Relaxed structures from a DFT study of the aqueous equilibrium [Ni(H2O)6]²⁺ + I⁻ ⇌ [NiI(H2O)5]⁺ + H2O

They can include metastable forms and fragments. Learned potentials proposed many of the starting structures.

A dissolved species (10 H, 1 I, 1 Ni and 5 O atoms, charge +1, triplet), relaxed in B3LYP-D4 in a continuum of water:
17
pbc="F F F"
Ni -0.162 0.016 -0.185
I -1.873 -0.622 -2.246
O 0.326 -1.996 0.157
O 1.142 0.432 1.426
O -0.452 2.088 -0.323
O 1.451 0.224 -1.505
O -1.709 -0.012 1.227
H 2.25 -0.251 -1.221
H -1.367 2.361 -0.142
H -2.485 -0.52 0.938
H 1.951 -0.106 1.431
H 0.023 -2.315 1.024
H -0.248 2.451 -1.201
H 1.252 -0.116 -2.393
H 1.447 1.354 1.425
H -1.449 -0.401 2.079
H -0.098 -2.585 -0.49

A dissolved species (10 H, 1 I, 1 Ni and 5 O atoms, charge +1, triplet), relaxed in B3LYP-D4 in a continuum of water:
17
pbc="F F F"
Ni 0.189 0.118 -0.144
I 1.946 2.145 -0.757
O -0.496 0.015 -2.121
O -1.336 1.48 0.341
O 0.868 0.014 1.835
O -1.218 -1.396 0.296
O 1.519 -1.439 -0.593
H -0.269 0.8 -2.646
H -1.462 -0.066 -2.182
H -1.061 2.395 0.161
H -1.565 1.468 1.286
H 1.303 0.828 2.137
H 0.164 -0.158 2.482
H -1.885 -1.152 0.958
H -0.804 -2.206 0.636
H 2.379 -1.351 -0.149
H 1.728 -1.495 -1.54

A dissolved species with 12 outer waters (34 H, 1 I, 1 Ni and 17 O atoms, charge +1, triplet), relaxed in B3LYP-D4 in a continuum of water:
53
pbc="F F F"
Ni 0.519 0.264 -0.876
I 2.276 2.388 -1.635
O -0.156 0.16 -2.851
O -1.093 1.554 -0.428
O 1.119 0.292 1.161
O -0.713 -1.37 -0.364
O 1.971 -1.133 -1.397
H -0.495 1.023 -3.204
H -0.933 -0.447 -2.9
H -1.007 2.478 -0.769
H -1.201 1.623 0.55
H 1.867 0.9 1.385
H 0.35 0.6 1.699
H -1.429 -1.199 0.298
H -0.242 -2.189 -0.059
H 2.696 -1.351 -0.74
H 2.433 -0.849 -2.2
O -1.232 1.085 2.247
H -1.911 0.381 2.092
H -1.508 1.591 3.025
O -2.836 -0.815 1.253
H -3.354 -0.415 0.522
H -3.357 -1.577 1.603
O -0.823 4.024 -1.542
H 0.142 4.164 -1.505
H -1.231 4.839 -1.212
O 5.44 0.293 1.076
H 4.738 0.915 1.377
H 5.968 0.105 1.866
O -3.57 0.493 -1.098
H -2.724 0.977 -0.947
H -4.244 1.173 -1.245
O 3.876 -1.853 0.318
H 4.468 -1.107 0.58
H 3.334 -2.03 1.117
O 3.264 1.918 1.65
H 3.171 2.438 0.825
H 3.228 2.563 2.374
O -2.338 -1.541 -2.602
H -2.953 -0.856 -2.265
H -1.808 -1.749 -1.802
O 1.924 -2.085 2.278
H 1.581 -1.205 1.987
H 1.93 -2.077 3.246
O -1.172 2.491 -3.846
H -1.163 3.124 -3.095
H -2.109 2.362 -4.056
O -4.17 -2.97 2.305
H -4.062 -3.767 1.761
H -5.131 -2.855 2.376
O 0.494 -3.617 0.538
H 1.127 -3.963 -0.11
H 1.049 -3.195 1.237
